Relaxed structures: Pnnm RuSb2(110) on F-43m SiGe(110)

3 cells of RuSb2(110) on 4 of SiGe(110), with [001] along [1-1-1]; the film is strained by +0.7% and −0.3% in the plane and +0.0% along its normal. The learned potential PET-MAD placed the film on the substrate, for up to three pairs of terminations. DFT then relaxed up to 6 Å on each side of the interface, with the rest of the substrate held and the rest of the film rigid, and the same atoms of each slab alone.

The interface (48 Ge, 8 H, 30 Ru, 60 Sb and 48 Si atoms), relaxed in r2SCAN+rVV10:
194
Lattice="7.8213 5.5305 0 -7.8213 5.5305 0 0 0 60.48" pbc="T T F"
H 0.014 0.519 7.345
H -1.949 3.64 7.315
H 1.962 3.64 7.315
H -3.897 6.05 7.345
H 0.014 6.05 7.345
H 3.924 6.05 7.345
H -1.949 9.171 7.315
H 1.962 9.171 7.315
Si 0.007 1.399 8.552
Ge -1.948 2.748 8.567
Ge 1.963 2.748 8.567
Si -3.903 6.929 8.552
Si 0.007 6.929 8.552
Si 3.918 6.929 8.552
Ge -1.948 8.278 8.567
Ge 1.963 8.278 8.567
Si -5.86 4.153 10.486
Si -1.95 4.153 10.486
Si 1.961 4.153 10.486
Si 5.872 4.153 10.486
Ge -7.814 5.533 10.487
Ge -3.903 5.533 10.487
Ge 0.007 5.533 10.487
Ge 3.918 5.533 10.487
Si 0.003 1.384 12.44
Ge -1.952 2.767 12.442
Ge 1.959 2.766 12.442
Si -3.908 6.914 12.44
Si 0.003 6.914 12.44
Si 3.913 6.914 12.44
Ge -1.951 8.297 12.442
Ge 1.959 8.297 12.442
Ge 0 0 14.396
Si -5.866 4.148 14.396
Si -1.955 4.148 14.396
Si 1.955 4.148 14.396
Si 5.866 4.148 14.396
Ge -3.911 5.53 14.396
Ge 0 5.53 14.396
Ge 3.911 5.53 14.396
Si 0 1.383 16.351
Ge -1.955 2.765 16.351
Ge 1.955 2.765 16.351
Si -3.911 6.913 16.351
Si 0 6.913 16.351
Si 3.911 6.913 16.351
Ge -1.955 8.296 16.351
Ge 1.955 8.296 16.351
Ge 0 0 18.306
Si -5.866 4.148 18.306
Si -1.955 4.148 18.306
Si 1.955 4.148 18.306
Si 5.866 4.148 18.306
Ge -3.911 5.53 18.306
Ge 0 5.53 18.306
Ge 3.911 5.53 18.306
Si 0 1.383 20.262
Ge -1.955 2.765 20.262
Ge 1.955 2.765 20.262
Si -3.911 6.913 20.262
Si 0 6.913 20.262
Si 3.911 6.913 20.262
Ge -1.955 8.296 20.262
Ge 1.955 8.296 20.262
Ge 0 0 22.217
Si -5.866 4.148 22.217
Si -1.955 4.148 22.217
Si 1.955 4.148 22.217
Si 5.866 4.148 22.217
Ge -3.911 5.53 22.217
Ge 0 5.53 22.217
Ge 3.911 5.53 22.217
Si 0 1.383 24.172
Ge -1.955 2.765 24.172
Ge 1.955 2.765 24.172
Si -3.911 6.913 24.172
Si 0 6.913 24.172
Si 3.911 6.913 24.172
Ge -1.955 8.296 24.172
Ge 1.955 8.296 24.172
Si -5.848 4.163 26.092
Si 5.866 4.191 26.108
Ge -0.023 5.467 26.058
Ge 3.884 5.526 26.135
Ge -3.904 5.556 26.122
Ge 0.019 0.022 26.186
Si -1.982 4.107 26.161
Si 1.939 4.116 26.169
Si -0.039 6.938 27.896
Si -3.928 7.01 28.038
Ge 1.942 8.219 27.961
Ge -1.942 8.353 28.046
Ge -1.939 2.665 28.114
Ge 1.895 2.826 28.221
Si 3.917 6.821 28.161
Si 0.011 1.306 28.256
Si -6.023 4.26 29.737
Ge -3.915 5.374 29.743
Ge -0.058 5.646 29.838
Si -1.907 4.134 29.997
Ge 3.918 5.314 30.125
Si -1.813 9.552 30.138
Si 1.763 4.082 30.376
Ge -0.043 0.2 30.493
Sb -1.103 7.381 31.664
Sb 2.126 8.524 31.911
Sb -4.437 6.434 32.042
Ru 1.249 2.817 32.254
Sb 4.561 6.965 32.254
Sb -1.158 3.777 32.519
Sb 1.883 5.044 33.44
Ru -0.902 1.249 33.526
Ru -2.273 6.042 33.641
Ru 0.505 7.645 33.704
Ru -4.797 4.429 33.785
Ru 4.49 5.015 33.865
Sb -6.284 6.444 34.449
Sb -0.896 9.81 34.41
Sb -3.639 8.081 34.573
Sb -3.074 4.577 35.727
Sb -0.626 6.49 35.727
Sb 2.112 8.348 35.71
Sb -1.436 2.192 35.958
Sb 3.783 5.992 36.092
Sb 1.077 4.261 36.177
Sb -6.168 6.189 37.346
Sb -3.561 8.032 37.346
Sb -0.954 9.876 37.346
Ru 0.191 2.732 38.131
Ru 2.798 4.576 38.131
Ru -3.719 5.497 38.129
Ru 5.405 6.419 38.131
Ru -1.112 7.34 38.129
Ru 1.495 9.184 38.129
Sb -3.877 2.963 38.912
Sb -1.27 4.807 38.912
Sb 1.337 6.65 38.912
Sb -0.788 1.341 40.174
Sb 1.819 3.184 40.174
Sb 4.426 5.028 40.174
Sb -4.343 6.394 40.534
Sb -1.736 8.238 40.534
Sb 0.871 10.081 40.534
Sb -3.864 2.929 41.796
Sb -1.256 4.773 41.796
Sb 1.351 6.616 41.796
Ru -1.414 2.238 42.579
Ru 1.193 4.081 42.579
Ru -5.326 5.003 42.581
Ru 3.8 5.925 42.579
Ru -2.719 6.847 42.581
Ru -0.112 8.691 42.581
Sb 1.034 1.547 43.363
Sb 3.641 3.391 43.363
Sb 6.248 5.234 43.363
Sb -3.697 5.455 44.625
Sb -1.09 7.299 44.625
Sb 1.517 9.143 44.625
Sb -2.039 3.135 44.984
Sb 0.568 4.978 44.984
Sb 3.175 6.822 44.984
Sb 1.048 1.514 46.247
Sb 3.655 3.357 46.247
Sb 6.262 5.201 46.247
Ru -0.414 3.588 47.032
Ru 2.193 5.431 47.032
Ru -4.324 6.352 47.03
Ru 4.8 7.275 47.032
Ru -1.717 8.196 47.03
Ru 0.891 10.039 47.03
Sb -4.482 3.819 47.813
Sb -1.875 5.662 47.813
Sb 0.732 7.506 47.813
Sb -1.363 2.17 49.078
Sb 1.244 4.014 49.078
Sb 3.851 5.857 49.078
Sb -7.532 5.363 49.471
Sb -4.925 7.207 49.471
Sb -2.318 9.05 49.471
Sb -4.419 3.729 50.656
Sb -1.812 5.572 50.656
Sb 0.795 7.416 50.656
Ru -1.984 3.046 51.441
Ru 0.623 4.889 51.441
Ru 3.231 6.733 51.441
Ru -5.907 5.827 51.537
Ru -3.3 7.67 51.537
Ru -0.693 9.514 51.537
Sb 0.451 2.372 52.215
Sb 3.059 4.215 52.215
Sb 5.666 6.059 52.215
Sb -3.789 5.603 53.182
Sb -1.182 7.446 53.182
Sb 1.425 9.29 53.182

The strained slab of Pnnm RuSb2(110) alone (30 Ru and 60 Sb atoms), relaxed in r2SCAN+rVV10:
90
Lattice="7.8213 5.5305 0 -7.8213 5.5305 0 0 0 35.84" pbc="T T F"
Sb 1.715 8.682 7.09
Sb -4.536 6.514 7.659
Sb -1.639 8.504 7.651
Sb -0.81 4.28 8.495
Sb 4.437 7.897 8.524
Sb 1.87 6.064 8.563
Ru -4.887 4.397 9.218
Ru -2.299 6.364 9.177
Ru 1.572 3.469 9.265
Ru 4.327 5.405 9.327
Ru 0.338 8.078 9.327
Ru -0.987 1.79 9.364
Sb -6.405 6.486 10.041
Sb 4.047 2.893 10.071
Sb -1.069 10.254 10.051
Sb -3.269 4.938 11.242
Sb -0.666 6.715 11.288
Sb 1.975 8.592 11.299
Sb 1.017 4.376 11.649
Sb -1.616 2.605 11.692
Sb 3.639 6.24 11.672
Sb -6.302 6.451 12.924
Sb -3.695 8.295 12.924
Sb -1.088 10.138 12.924
Ru 0.056 2.995 13.709
Ru 2.664 4.838 13.709
Ru -3.853 5.76 13.707
Ru 5.271 6.682 13.709
Ru -1.246 7.603 13.707
Ru 1.361 9.447 13.707
Sb -4.012 3.226 14.491
Sb -1.405 5.069 14.491
Sb 1.203 6.913 14.491
Sb -0.922 1.603 15.753
Sb 1.685 3.447 15.753
Sb 4.292 5.29 15.753
Sb -4.478 6.657 16.112
Sb -1.871 8.5 16.112
Sb 0.737 10.344 16.112
Sb -3.998 3.192 17.375
Sb -1.391 5.035 17.375
Sb 1.217 6.879 17.375
Ru -1.548 2.5 18.158
Ru 1.059 4.344 18.158
Ru -5.46 5.266 18.16
Ru 3.666 6.187 18.158
Ru -2.853 7.11 18.16
Ru -0.246 8.953 18.16
Sb 0.9 1.81 18.941
Sb 3.507 3.654 18.941
Sb 6.114 5.497 18.941
Sb -3.832 5.718 20.203
Sb -1.224 7.562 20.203
Sb 1.383 9.405 20.203
Sb -2.173 3.397 20.563
Sb 0.434 5.241 20.563
Sb 3.041 7.084 20.563
Sb 0.914 1.776 21.825
Sb 3.521 3.62 21.825
Sb 6.128 5.463 21.825
Ru -0.548 3.85 22.61
Ru 2.059 5.694 22.61
Ru -4.458 6.615 22.608
Ru 4.666 7.537 22.61
Ru -1.851 8.459 22.608
Ru 0.756 10.302 22.608
Sb -4.617 4.081 23.392
Sb -2.01 5.925 23.392
Sb 0.598 7.768 23.392
Sb -1.497 2.433 24.657
Sb 1.11 4.276 24.657
Sb 3.717 6.12 24.657
Sb -7.667 5.626 25.05
Sb -5.06 7.469 25.05
Sb -2.453 9.313 25.05
Sb -4.553 3.992 26.235
Sb -1.946 5.835 26.235
Sb 0.661 7.679 26.235
Ru -2.118 3.308 27.02
Ru 0.489 5.152 27.02
Ru 3.096 6.995 27.02
Ru -6.041 6.09 27.116
Ru -3.434 7.933 27.116
Ru -0.827 9.777 27.116
Sb 0.317 2.634 27.794
Sb 2.924 4.478 27.794
Sb 5.531 6.321 27.794
Sb -3.923 5.865 28.761
Sb -1.316 7.709 28.761
Sb 1.291 9.552 28.761
